Relaxed structures from a DFT study of an O vacancy near the interface of amorphous HfO2 on monolayer WSe2

They can include metastable forms and reference structures, such as a clean host or a free molecule. Learned potentials proposed many of the starting structures, and made any amorphous part.

A reaction's end (H10Hf50O103Se32W16), relaxed in r2SCAN+rVV10 under constraints:
211
Lattice="13.1978 0 0 0 11.4296 0 0 0 20.1295" pbc="T T T"
Se 8.629 0.656 1.517
Se 6.942 3.503 1.496
Se 10.291 3.499 1.53
Se 5.246 6.375 1.52
Se 8.622 6.394 1.497
Se 10.287 9.235 1.533
Se 6.976 9.255 1.53
Se 1.98 0.642 1.595
Se 5.282 0.677 1.567
Se 11.928 0.66 1.561
Se 0.349 3.505 1.565
Se 3.61 3.476 1.578
Se 1.983 6.376 1.579
Se 11.928 6.358 1.554
Se 0.355 9.226 1.57
Se 3.608 9.271 1.585
W 6.951 5.43 3.131
W 5.305 2.585 3.217
W 8.612 2.569 3.172
W 11.899 2.556 3.235
W 0.34 5.407 3.237
W 3.626 5.403 3.21
W 10.26 5.412 3.184
W 1.997 8.281 3.248
W 5.293 8.301 3.172
W 8.622 8.292 3.18
W 11.904 8.263 3.222
W 10.27 11.132 3.202
W 6.971 11.155 3.194
W 1.975 2.543 3.254
W 0.345 11.121 3.26
W 3.646 11.146 3.257
Se 8.621 0.665 4.848
Se 6.98 3.555 4.819
Se 5.309 6.378 4.797
Se 8.59 6.37 4.815
Se 6.958 9.234 4.842
Se 1.994 0.644 4.934
Se 5.345 0.691 4.902
Se 11.886 0.654 4.908
Se 0.328 3.515 4.916
Se 3.632 3.51 4.887
Se 10.23 3.523 4.87
Se 1.987 6.362 4.887
Se 11.877 6.36 4.894
Se 0.34 9.21 4.917
Se 3.674 9.222 4.901
Se 10.249 9.229 4.878
H 7.593 2.111 6.697
H 5.799 6.734 7.031
O 5.347 3.5 7.242
H 2.805 5.778 7.165
H 8.503 7.068 7.306
H 0.387 0.39 7.522
H 7.956 1.936 7.469
O 3.515 6.144 7.709
O 0.151 10.895 7.709
O 0.982 2.121 7.766
O 11.03 2.477 7.877
O 6.122 6.37 7.869
Hf 5.931 1.785 8.047
O 8.424 7.74 7.997
O 2.854 9.427 8.207
O 4.037 0.977 8.268
O 13.131 5.084 8.485
Hf 12.741 3.208 8.619
O 1.065 7.713 8.558
Hf 4.984 4.76 8.707
O 11.959 8.671 8.926
O 6.123 11.213 8.899
O 10.711 6.408 9.036
Hf 2.419 1.915 9.091
Hf 3.01 7.567 9.138
Hf 0.677 9.694 9.113
O 3.169 3.831 9.151
Hf 10.035 8.27 9.315
O 5.044 8.577 9.339
Hf 4.129 10.518 9.27
Hf 10.048 2.017 9.463
Hf 6.849 7.496 9.47
O 8.833 3.729 9.589
Hf 12.764 6.725 9.572
O 5.816 2.975 9.669
O 9.885 11.236 9.749
O 2.122 11.416 9.799
O 8.139 9.201 9.873
Hf 7.828 11.216 9.966
O 0.862 2.938 10.243
O 6.513 5.524 10.152
O 4.09 6.084 10.225
O 11.815 1.314 10.346
O 11.348 3.638 10.355
Hf 9.943 5.192 10.599
O 1.644 6.261 10.617
O 2.264 9.053 10.641
O 8.815 7.024 10.732
O 13.086 10.57 10.943
Hf 7.336 3.28 10.964
Hf 2.376 4.387 11.007
O 8.453 1.447 11.11
O 3.203 2.116 11.12
O 13.13 8.028 11.22
O 10.503 8.976 11.23
O 4.31 10.78 11.339
O 11.587 6.07 11.408
Hf 11.197 11.076 11.403
O 6.399 7.849 11.583
O 7.063 10.49 11.712
Hf 12.676 2.647 11.843
Hf 1.735 10.999 11.832
Hf 5.263 6.056 11.887
O 8.883 4.32 12.102
Hf 8.455 8.716 12.085
O 6.313 1.866 12.237
Hf 1.728 7.748 12.152
Hf 4.403 1.296 12.428
O 0.897 4.245 12.4
O 3.781 4.684 12.388
O 6.364 4.416 12.464
O 3.826 7.815 12.467
Hf 5.275 9.365 12.61
O 0.788 1.243 12.669
Hf 11.705 7.651 12.676
O 11.274 1.226 12.782
O 9.368 10.655 12.892
Hf 7.653 0.512 13.157
O 1.374 9.509 13.176
O 2.975 0.158 13.364
O 11.806 3.705 13.37
O 9.746 8.03 13.51
O 0.443 7.12 13.636
O 5.614 11.301 13.635
O 7.145 8.926 13.713
O 11.898 9.55 13.654
O 8.55 2.243 13.807
Hf 7.846 4.222 13.898
O 3.704 2.478 13.992
O 7.982 6.221 14.08
O 5.237 6.292 14.053
Hf 0.061 5.054 14.155
O 11.455 6.187 14.168
Hf 10.534 2.406 14.266
Hf 4.265 4.366 14.441
Hf 1.894 1.524 14.478
O 2.656 5.608 14.582
O 4.792 8.997 14.632
Hf 10.221 10.043 14.805
O 0.715 3.128 14.851
O 6.234 3.866 15.051
O 9.601 4.255 15.135
Hf 6.639 7.521 15.09
Hf 0.337 9.403 15.054
O 7.72 11.319 15.126
Hf 9.755 6.48 15.158
O 10.209 0.662 15.319
Hf 3.488 7.295 15.261
O 1.228 11.237 15.451
Hf 5.633 10.72 15.57
O 2.054 8.599 15.789
O 10.166 8.344 15.939
O 11.933 10.318 16.022
O 11.513 2.595 16.107
O 13.166 5.184 16.173
O 7.954 6.819 16.434
O 5.187 7.085 16.401
O 2.303 2.071 16.489
O 4.22 3.988 16.531
O 6.078 1.129 16.632
O 6.679 9.322 16.592
O 12.88 8.017 16.839
O 4.017 11.064 16.812
Hf 8.318 0.773 16.941
O 8.136 2.854 16.871
Hf 0.25 3.212 16.911
Hf 6.199 3.387 17.053
O 10.218 5.829 17.093
O 2.943 6.581 17.077
Hf 11.408 0.573 17.151
O 9.623 10.594 17.165
Hf 10.097 3.721 17.264
Hf 1.956 0.139 17.419
O 0.094 1.183 17.608
Hf 1.679 8.005 17.84
Hf 10.815 8.896 17.798
Hf 12.374 6.114 17.917
O 9.973 1.681 18.003
O 6.449 5.127 18.036
Hf 3.221 3.11 18.096
O 11.904 4.089 18.177
Hf 4.735 6.468 18.229
Hf 8.166 6.42 18.325
O 1.39 9.948 18.33
Hf 5.093 0.498 18.423
O 1.424 3.759 18.385
O 7.317 0.043 18.534
Hf 7.089 9.418 18.55
O 5.238 2.576 18.647
O 8.872 8.357 18.59
O 11.748 10.537 18.706
O 3.127 1.12 18.796
O 9.004 4.563 18.922
O 0.806 6.609 18.888
O 11.274 7.402 18.946
O 6.46 7.485 18.898
O 3.608 8.083 18.917
H 12.69 10.415 18.931
O 3.623 4.97 19.139
H 4.113 8.915 19.141
O 5.263 10.079 19.147
H 2.7 5.284 19.235
H 8.476 3.973 19.477

A reaction's end (H10Hf50O103Se32W16), relaxed in r2SCAN+rVV10:
211
Lattice="13.1978 0 0 0 11.4296 0 0 0 20.1295" pbc="T T T"
Se 6.963 3.539 1.532
Se 8.634 6.427 1.53
Se 1.996 0.68 1.614
Se 5.302 0.709 1.594
Se 8.645 0.692 1.554
Se 11.934 0.693 1.592
Se 0.368 3.541 1.582
Se 3.632 3.514 1.599
Se 10.307 3.536 1.556
Se 2.002 6.413 1.593
Se 5.272 6.407 1.552
Se 11.941 6.401 1.573
Se 0.369 9.265 1.59
Se 3.63 9.305 1.601
Se 6.995 9.294 1.558
Se 10.297 9.28 1.57
W 5.321 2.621 3.241
W 8.634 2.604 3.204
W 3.641 5.439 3.232
W 10.279 5.45 3.209
W 6.973 5.458 3.175
W 5.313 8.341 3.197
W 8.633 8.328 3.213
W 11.921 8.302 3.247
W 6.991 11.191 3.23
W 10.278 11.177 3.248
W 1.996 2.582 3.274
W 11.919 2.594 3.257
W 0.356 5.447 3.252
W 2.015 8.319 3.263
W 0.361 11.159 3.281
W 3.66 11.18 3.277
Se 5.321 6.419 4.82
Se 8.613 6.404 4.847
Se 5.35 0.725 4.916
Se 8.627 0.718 4.902
Se 11.908 0.696 4.936
Se 3.651 3.548 4.912
Se 0.35 3.557 4.933
Se 7.002 3.579 4.856
Se 10.255 3.563 4.895
Se 2 6.402 4.902
Se 11.899 6.397 4.915
Se 0.36 9.246 4.938
Se 3.688 9.258 4.922
Se 6.973 9.27 4.877
Se 10.265 9.262 4.91
Se 2.01 0.681 4.953
H 5.904 6.567 6.99
H 2.817 5.657 7.156
O 5.393 3.381 7.276
H 8.399 7.001 7.342
H 0.333 0.32 7.543
O 0.92 2.09 7.749
O 3.519 6.064 7.679
O 0.065 10.841 7.754
H 6.948 11.31 7.771
O 10.912 2.433 7.911
O 6.18 6.242 7.862
O 8.317 7.716 7.988
O 3.922 0.876 8.122
Hf 5.803 1.629 8.107
O 2.76 9.41 8.187
O 13.03 4.989 8.525
H 7.918 1.489 8.646
Hf 12.645 3.105 8.638
O 1.004 7.619 8.55
Hf 5.015 4.697 8.729
O 11.88 8.614 8.882
Hf 2.375 1.905 9.048
O 10.599 6.375 8.964
Hf 2.979 7.553 9.028
Hf 0.611 9.614 9.134
O 3.159 3.838 9.168
O 5.136 8.812 9.2
Hf 9.93 8.246 9.278
Hf 3.988 10.525 9.366
Hf 9.962 2.018 9.541
Hf 12.632 6.681 9.501
Hf 6.71 7.496 9.462
O 8.745 3.715 9.602
O 5.773 2.956 9.684
O 2.062 0.003 9.817
O 5.726 0.322 9.756
O 8.056 9.212 9.816
Hf 7.672 11.22 9.829
O 9.8 11.279 9.772
O 4.444 6.453 10.035
O 0.815 2.859 10.231
O 6.555 5.392 10.233
O 11.802 1.301 10.31
O 11.244 3.597 10.394
Hf 9.84 5.189 10.561
O 1.9 6.206 10.585
O 2.262 9.022 10.586
O 8.779 7.048 10.713
Hf 7.222 3.349 11.015
Hf 2.299 4.263 11.04
O 13.05 10.513 10.952
O 8.309 1.456 11.059
O 3.18 2.106 11.086
O 13.16 7.93 11.127
O 10.481 8.976 11.183
O 11.515 6.073 11.333
Hf 11.15 11.054 11.361
O 4.098 10.655 11.462
O 6.393 7.869 11.57
O 7.079 10.47 11.701
Hf 12.625 2.593 11.842
Hf 5.268 6.094 11.882
Hf 1.722 10.958 11.867
O 8.803 4.367 12.097
Hf 1.768 7.68 12.089
Hf 8.441 8.753 12.057
O 3.774 4.75 12.267
Hf 4.402 1.24 12.363
O 6.276 1.944 12.362
O 0.825 4.206 12.384
O 3.829 7.793 12.483
O 6.278 4.438 12.597
Hf 11.711 7.629 12.624
Hf 5.267 9.349 12.634
O 0.765 1.218 12.667
O 11.253 1.197 12.762
O 9.388 10.662 12.873
Hf 7.632 0.526 13.104
O 1.382 9.444 13.161
O 11.753 3.685 13.35
O 2.954 0.186 13.387
O 0.457 7.007 13.521
O 9.761 8.051 13.485
O 11.933 9.499 13.648
O 5.601 11.283 13.605
O 7.165 8.922 13.716
O 8.585 2.244 13.774
O 3.697 2.503 13.894
Hf 7.881 4.219 13.929
Hf 13.195 5.026 14.136
O 8.006 6.224 14.102
O 11.436 6.188 14.124
O 5.27 6.337 14.051
Hf 10.533 2.371 14.278
Hf 4.379 4.339 14.358
Hf 1.899 1.551 14.464
O 2.765 5.547 14.57
O 4.805 8.998 14.645
O 0.672 3.119 14.836
Hf 10.254 10.017 14.759
O 6.298 3.882 15.101
Hf 6.662 7.534 15.101
Hf 0.358 9.415 15.058
O 7.698 11.362 15.098
O 9.621 4.247 15.15
Hf 9.763 6.492 15.163
Hf 3.52 7.255 15.249
O 10.203 0.632 15.329
O 1.235 11.238 15.438
Hf 5.643 10.738 15.556
O 2.054 8.551 15.755
O 10.161 8.353 15.934
O 11.934 10.316 16.009
O 11.51 2.581 16.117
O 13.146 5.187 16.152
O 5.211 7.091 16.414
O 2.307 2.076 16.458
O 4.262 3.949 16.484
O 7.969 6.827 16.454
O 6.08 1.135 16.641
O 6.697 9.351 16.594
O 12.884 8.014 16.825
O 4.024 11.069 16.806
Hf 8.324 0.767 16.933
O 8.154 2.846 16.884
Hf 0.248 3.213 16.902
Hf 6.221 3.394 17.085
O 10.236 5.832 17.09
O 2.965 6.568 17.078
Hf 11.41 0.565 17.159
O 9.619 10.596 17.213
Hf 10.108 3.719 17.272
Hf 1.964 0.148 17.402
O 0.103 1.186 17.6
Hf 1.694 7.995 17.818
Hf 10.814 8.901 17.797
Hf 12.379 6.121 17.909
O 9.985 1.68 18.012
Hf 3.239 3.122 18.053
O 6.458 5.137 18.066
O 11.919 4.092 18.177
Hf 4.75 6.485 18.239
Hf 8.173 6.432 18.341
O 1.398 9.944 18.291
Hf 5.095 0.503 18.418
O 1.444 3.775 18.351
O 7.318 0.062 18.543
O 8.882 8.363 18.609
Hf 7.106 9.44 18.55
O 5.239 2.58 18.663
O 11.781 10.524 18.701
O 3.126 1.137 18.776
O 9.02 4.574 18.931
O 0.816 6.612 18.877
O 11.283 7.407 18.945
O 6.471 7.505 18.913
O 3.609 8.094 18.919
H 12.729 10.391 18.895
O 3.645 4.965 19.129
H 4.114 8.927 19.139
H 2.72 5.276 19.217
O 5.273 10.088 19.153
H 8.498 3.986 19.494

A reaction's end (H10Hf50O103Se32W16), relaxed in r2SCAN+rVV10:
211
Lattice="13.1978 0 0 0 11.4296 0 0 0 20.1295" pbc="T T T"
Se 8.641 0.651 1.522
Se 6.957 3.497 1.505
Se 10.303 3.496 1.53
Se 5.264 6.368 1.53
Se 8.629 6.392 1.5
Se 10.298 9.243 1.542
Se 6.984 9.258 1.534
Se 1.99 0.639 1.601
Se 5.294 0.669 1.573
Se 11.934 0.654 1.572
Se 0.364 3.502 1.566
Se 3.623 3.473 1.581
Se 1.996 6.374 1.58
Se 11.939 6.36 1.552
Se 0.366 9.226 1.574
Se 3.62 9.265 1.588
W 6.968 5.42 3.146
W 5.314 2.578 3.218
W 8.631 2.558 3.176
W 11.914 2.555 3.235
W 0.351 5.406 3.236
W 3.636 5.398 3.214
W 10.272 5.411 3.181
W 5.306 8.298 3.177
W 8.63 8.296 3.18
W 11.916 8.262 3.225
W 10.272 11.139 3.22
W 6.988 11.156 3.204
W 1.99 2.542 3.259
W 2.008 8.277 3.251
W 0.357 11.119 3.266
W 3.656 11.139 3.262
Se 6.998 3.533 4.82
Se 5.319 6.373 4.8
Se 8.608 6.38 4.808
Se 6.971 9.232 4.849
Se 2.005 0.642 4.939
Se 5.351 0.684 4.902
Se 8.623 0.678 4.879
Se 11.898 0.657 4.916
Se 0.341 3.516 4.917
Se 3.648 3.507 4.893
Se 10.248 3.522 4.868
Se 1.997 6.358 4.89
Se 11.888 6.357 4.894
Se 0.351 9.206 4.922
Se 3.684 9.216 4.905
Se 10.259 9.226 4.883
H 5.712 6.794 7.04
H 8.195 4.857 7.084
H 2.746 5.7 7.246
O 5.456 3.466 7.251
H 8.515 6.997 7.332
H 0.365 0.38 7.529
H 8.579 4.57 7.657
O 3.492 6.109 7.706
O 0.135 10.883 7.713
O 0.965 2.112 7.763
O 11.031 2.51 7.86
O 6.062 6.412 7.857
O 8.426 7.7 7.991
Hf 5.883 1.759 8.132
O 2.838 9.4 8.198
O 4.01 0.95 8.268
O 13.151 5.095 8.464
Hf 12.74 3.225 8.613
O 1.056 7.704 8.555
Hf 4.996 4.759 8.69
O 11.953 8.654 8.923
O 6.061 11.176 8.947
O 10.711 6.388 9.042
Hf 2.394 1.903 9.094
O 3.187 3.801 9.122
Hf 2.993 7.542 9.142
Hf 0.667 9.683 9.117
Hf 10.028 8.252 9.309
Hf 4.092 10.487 9.29
Hf 10.053 2.013 9.434
O 5.009 8.546 9.366
Hf 6.843 7.503 9.46
O 8.856 3.718 9.623
Hf 12.761 6.718 9.572
O 5.791 2.961 9.703
O 9.896 11.243 9.73
O 8.137 9.203 9.838
O 2.101 11.405 9.798
Hf 7.835 11.239 9.902
O 6.507 5.53 10.115
O 0.873 2.952 10.233
O 4.064 6.017 10.231
O 11.82 1.327 10.325
O 11.374 3.656 10.347
Hf 9.957 5.192 10.626
O 1.643 6.264 10.609
O 2.267 9.049 10.633
O 8.82 7.025 10.733
O 13.082 10.572 10.947
Hf 7.352 3.266 10.977
Hf 2.402 4.391 10.99
O 8.442 1.434 11.104
O 3.198 2.103 11.117
O 13.132 8.033 11.215
O 10.501 8.982 11.22
O 11.599 6.075 11.417
O 4.275 10.773 11.358
Hf 11.193 11.088 11.386
O 6.405 7.84 11.573
O 7.064 10.492 11.684
Hf 12.684 2.66 11.832
Hf 1.735 11.004 11.838
Hf 5.263 6.049 11.88
O 8.901 4.303 12.12
Hf 8.456 8.734 12.066
Hf 1.726 7.751 12.151
O 6.309 1.877 12.253
Hf 4.398 1.299 12.437
O 0.914 4.259 12.388
O 6.392 4.433 12.445
O 3.795 4.66 12.393
O 3.829 7.802 12.446
Hf 5.279 9.363 12.591
O 0.787 1.249 12.667
Hf 11.704 7.666 12.676
O 11.271 1.242 12.758
O 9.374 10.659 12.884
Hf 7.651 0.504 13.135
O 1.381 9.511 13.174
O 2.97 0.165 13.377
O 11.819 3.712 13.364
O 9.741 8.037 13.502
O 0.441 7.138 13.64
O 5.614 11.296 13.621
O 7.147 8.928 13.699
O 11.899 9.555 13.659
O 8.55 2.236 13.806
Hf 7.844 4.214 13.906
O 3.699 2.478 14
O 5.232 6.286 14.045
Hf 0.071 5.062 14.146
O 7.981 6.214 14.079
O 11.457 6.195 14.163
Hf 10.537 2.411 14.252
Hf 4.247 4.369 14.446
Hf 1.887 1.525 14.481
O 2.641 5.622 14.57
O 4.792 8.994 14.614
O 0.723 3.141 14.849
Hf 10.214 10.045 14.801
O 6.217 3.862 15.039
O 9.607 4.257 15.128
Hf 9.754 6.484 15.149
Hf 6.638 7.52 15.074
Hf 0.332 9.397 15.059
O 7.722 11.316 15.112
O 10.224 0.664 15.301
Hf 3.486 7.304 15.255
O 1.217 11.239 15.453
Hf 5.63 10.721 15.556
O 2.063 8.612 15.79
O 10.168 8.343 15.934
O 11.928 10.309 16.032
O 11.516 2.6 16.099
O 13.166 5.191 16.167
O 7.952 6.832 16.426
O 5.187 7.089 16.39
O 2.299 2.074 16.492
O 4.212 3.997 16.536
O 6.075 1.13 16.618
O 6.673 9.325 16.582
O 12.893 8.017 16.828
O 4.015 11.065 16.803
Hf 8.313 0.777 16.925
O 8.131 2.861 16.854
Hf 0.249 3.219 16.906
Hf 6.194 3.388 17.044
Hf 11.407 0.58 17.139
O 10.208 5.833 17.089
O 2.944 6.584 17.07
O 9.615 10.597 17.143
Hf 10.097 3.724 17.255
Hf 1.95 0.141 17.418
O 0.09 1.188 17.606
Hf 1.684 8.008 17.839
Hf 10.812 8.905 17.789
Hf 12.376 6.121 17.909
O 9.966 1.684 17.988
O 6.452 5.128 18.022
Hf 3.217 3.112 18.099
O 11.902 4.097 18.169
Hf 4.739 6.468 18.218
Hf 8.171 6.423 18.312
O 1.391 9.95 18.332
Hf 5.091 0.496 18.411
O 1.421 3.764 18.384
O 7.315 0.046 18.52
Hf 7.088 9.42 18.537
O 5.24 2.574 18.64
O 8.873 8.363 18.584
O 11.729 10.551 18.707
O 3.127 1.119 18.794
O 9.003 4.563 18.915
O 0.806 6.612 18.884
O 11.278 7.412 18.935
O 6.462 7.486 18.89
O 3.613 8.081 18.914
H 12.666 10.433 18.949
O 3.627 4.973 19.139
H 4.118 8.913 19.139
O 5.265 10.082 19.143
H 2.705 5.289 19.238
H 8.473 3.975 19.47

A reaction's end (H10Hf50O103Se32W16), relaxed in r2SCAN+rVV10:
211
Lattice="13.1978 0 0 0 11.4296 0 0 0 20.1295" pbc="T T T"
Se 5.24 0.628 1.546
Se 8.579 0.608 1.512
Se 11.872 0.613 1.544
Se 10.235 3.447 1.53
Se 0.294 3.457 1.545
Se 6.903 3.452 1.498
Se 5.21 6.323 1.516
Se 8.573 6.345 1.499
Se 11.876 6.304 1.545
Se 0.302 9.17 1.55
Se 6.933 9.211 1.531
Se 10.235 9.181 1.527
Se 1.919 0.594 1.557
Se 3.566 3.429 1.558
Se 1.936 6.319 1.567
Se 3.563 9.204 1.56
W 6.907 5.375 3.136
W 1.924 2.492 3.225
W 5.253 2.531 3.203
W 8.565 2.51 3.179
W 11.852 2.505 3.221
W 0.292 5.354 3.224
W 3.581 5.351 3.197
W 10.212 5.361 3.182
W 1.948 8.228 3.227
W 5.246 8.25 3.163
W 8.573 8.241 3.18
W 11.857 8.211 3.209
W 0.295 11.07 3.233
W 3.583 11.089 3.211
W 6.924 11.111 3.194
W 10.22 11.083 3.188
Se 6.931 3.498 4.818
Se 5.261 6.328 4.794
Se 8.544 6.319 4.818
Se 6.906 9.189 4.84
Se 1.944 0.592 4.902
Se 5.25 0.62 4.856
Se 8.584 0.611 4.851
Se 11.841 0.601 4.891
Se 0.284 3.461 4.898
Se 3.576 3.454 4.865
Se 10.188 3.469 4.866
Se 1.941 6.312 4.874
Se 11.834 6.309 4.884
Se 0.294 9.162 4.897
Se 3.619 9.179 4.876
Se 10.205 9.181 4.869
H 7.063 1.43 6.614
H 5.852 6.693 7.032
H 2.895 5.819 7.069
O 5.246 3.489 7.228
H 8.517 7.082 7.306
H 0.395 0.388 7.506
O 3.542 6.141 7.711
O 0.163 10.895 7.709
O 0.985 2.134 7.767
O 11.031 2.475 7.909
O 6.169 6.339 7.877
Hf 5.845 1.765 7.965
O 8.437 7.758 7.995
O 3.981 0.937 8.188
O 2.864 9.422 8.195
O 13.131 5.085 8.501
H 8.123 1.359 8.612
Hf 12.747 3.208 8.63
O 1.075 7.714 8.556
Hf 5.015 4.75 8.724
O 11.972 8.682 8.927
O 10.72 6.422 9.037
O 6.099 11.286 8.968
Hf 2.423 1.916 9.085
Hf 3.021 7.564 9.118
Hf 0.694 9.699 9.113
O 3.212 3.814 9.188
Hf 10.049 8.286 9.313
O 5.072 8.594 9.319
Hf 4.121 10.518 9.273
Hf 10.074 2.031 9.513
Hf 6.866 7.506 9.47
O 5.951 2.985 9.606
O 8.846 3.739 9.613
Hf 12.772 6.735 9.571
O 9.92 11.261 9.791
O 2.133 11.417 9.79
O 8.154 9.233 9.86
Hf 7.845 11.244 9.94
O 0.881 2.949 10.248
O 6.536 5.532 10.186
O 4.12 6.103 10.208
O 11.854 1.327 10.365
O 11.351 3.641 10.379
Hf 9.954 5.21 10.6
O 1.666 6.268 10.616
O 2.29 9.058 10.63
O 8.824 7.051 10.723
O 13.121 10.578 10.946
Hf 7.336 3.352 11.004
Hf 2.382 4.401 11.01
O 8.415 1.484 11.082
O 3.219 2.078 11.113
O 13.149 8.038 11.216
O 10.521 8.988 11.23
O 11.602 6.085 11.407
O 4.298 10.779 11.353
Hf 11.236 11.077 11.425
O 6.415 7.875 11.577
O 7.087 10.521 11.7
Hf 1.774 11.017 11.833
Hf 12.701 2.658 11.859
Hf 5.267 6.09 11.894
O 8.893 4.375 12.121
Hf 1.746 7.764 12.146
Hf 8.472 8.745 12.082
O 6.316 1.919 12.266
Hf 4.419 1.306 12.444
O 0.912 4.255 12.407
O 3.796 4.698 12.38
O 6.366 4.46 12.506
O 3.846 7.827 12.461
Hf 5.292 9.382 12.61
O 0.811 1.252 12.674
Hf 11.72 7.665 12.675
O 11.295 1.239 12.793
O 9.383 10.679 12.892
Hf 7.662 0.54 13.149
O 1.398 9.524 13.17
O 2.996 0.171 13.388
O 11.82 3.724 13.376
O 9.761 8.05 13.507
O 0.458 7.138 13.632
O 11.913 9.579 13.636
O 5.634 11.316 13.629
O 7.161 8.944 13.71
O 8.574 2.269 13.789
Hf 7.866 4.245 13.926
O 3.713 2.5 13.991
O 7.998 6.244 14.096
O 5.246 6.32 14.061
Hf 0.075 5.072 14.161
O 11.47 6.207 14.171
Hf 10.552 2.424 14.272
Hf 4.288 4.383 14.438
Hf 1.909 1.539 14.488
O 2.674 5.62 14.577
O 4.805 9.018 14.63
Hf 10.235 10.066 14.803
O 0.725 3.142 14.855
Hf 0.352 9.422 15.047
O 6.251 3.887 15.066
O 9.62 4.273 15.145
Hf 6.655 7.546 15.098
O 7.728 11.348 15.12
Hf 9.771 6.503 15.166
O 10.213 0.682 15.324
Hf 3.502 7.309 15.262
O 1.24 11.25 15.455
Hf 5.643 10.74 15.57
O 2.063 8.612 15.784
O 10.177 8.367 15.937
O 11.947 10.341 16.008
O 11.527 2.608 16.113
O 13.18 5.2 16.177
O 7.966 6.838 16.445
O 5.199 7.108 16.406
O 2.313 2.085 16.494
O 4.233 3.998 16.532
O 6.087 1.143 16.638
O 6.694 9.343 16.588
O 12.886 8.035 16.837
O 4.026 11.079 16.812
Hf 8.329 0.787 16.942
O 8.148 2.867 16.867
Hf 0.262 3.225 16.915
Hf 6.21 3.399 17.064
O 10.233 5.847 17.097
O 2.952 6.59 17.071
Hf 11.418 0.587 17.154
O 9.636 10.609 17.165
Hf 10.111 3.736 17.271
Hf 1.966 0.152 17.424
O 0.105 1.196 17.61
Hf 1.689 8.018 17.834
Hf 10.824 8.908 17.8
Hf 12.384 6.129 17.921
O 9.983 1.696 18.006
O 6.46 5.14 18.041
Hf 3.232 3.124 18.102
O 11.916 4.104 18.181
Hf 4.744 6.48 18.229
Hf 8.173 6.434 18.335
O 1.4 9.959 18.33
Hf 5.102 0.509 18.43
O 1.434 3.77 18.39
O 7.326 0.053 18.535
O 8.881 8.37 18.593
Hf 7.098 9.431 18.552
O 5.248 2.588 18.654
O 11.763 10.546 18.7
O 3.136 1.132 18.799
O 9.015 4.575 18.921
O 0.819 6.623 18.884
O 11.289 7.42 18.95
O 6.467 7.498 18.9
O 3.619 8.099 18.899
H 12.704 10.422 18.929
O 3.63 4.983 19.137
H 4.125 8.93 19.127
O 5.268 10.084 19.138
H 2.708 5.296 19.237
H 8.498 3.985 19.487
